Relaxed structures: ZnPS3 on SnSe2

In the stack, the two sheets are strained by up to about 3% to share a cell.

The stack (P6S18Se14Sn7Zn6), relaxed in r2SCAN+rVV10:
51
Lattice="10.1989 0 0 5.0995 8.8325 0 0 0 23.9005" pbc="T T F"
Se 4.373 0.841 7.011
Se 10.927 2.102 7.008
Se 7.287 3.365 7.011
Se 3.643 4.625 7.012
Se 10.2 5.888 7.009
Se 6.557 7.152 7.009
Se 13.115 8.412 7.009
Sn 0 0 8.578
Sn 6.56 1.263 8.578
Sn 2.914 2.522 8.578
Sn 9.473 3.785 8.578
Sn 5.828 5.048 8.579
Sn 12.385 6.309 8.577
Sn 8.742 7.569 8.577
Se 2.188 0.427 10.149
Se 11.653 4.202 10.147
Se 8.009 5.47 10.145
Se 10.932 7.99 10.14
Se 8.742 1.68 10.152
Se 5.103 2.945 10.151
Se 4.375 6.726 10.15
S 3.717 2.133 13.693
S 7.105 2.134 13.688
S 10.516 2.122 13.689
S 5.414 5.066 13.688
S 8.825 5.074 13.7
S 12.21 5.085 13.699
S 7.105 8.015 13.696
S 10.507 8.013 13.708
S 13.917 8.027 13.693
P 0.313 0.167 14.198
P 5.412 3.111 14.197
P 10.514 6.056 14.206
Zn 3.698 0.166 15.306
Zn 7.098 0.166 15.306
Zn 1.998 3.11 15.306
Zn 8.798 3.111 15.306
Zn 3.697 6.055 15.306
Zn 7.097 6.055 15.306
P 0.313 0.168 16.392
P 5.412 3.113 16.391
P 10.512 6.056 16.396
S 2.005 1.145 16.906
S 8.822 1.145 16.907
S 5.414 1.161 16.908
S 3.723 4.088 16.908
S 7.104 4.089 16.904
S 10.514 4.104 16.909
S 5.412 7.049 16.908
S 8.821 7.031 16.909
S 12.205 7.034 16.908
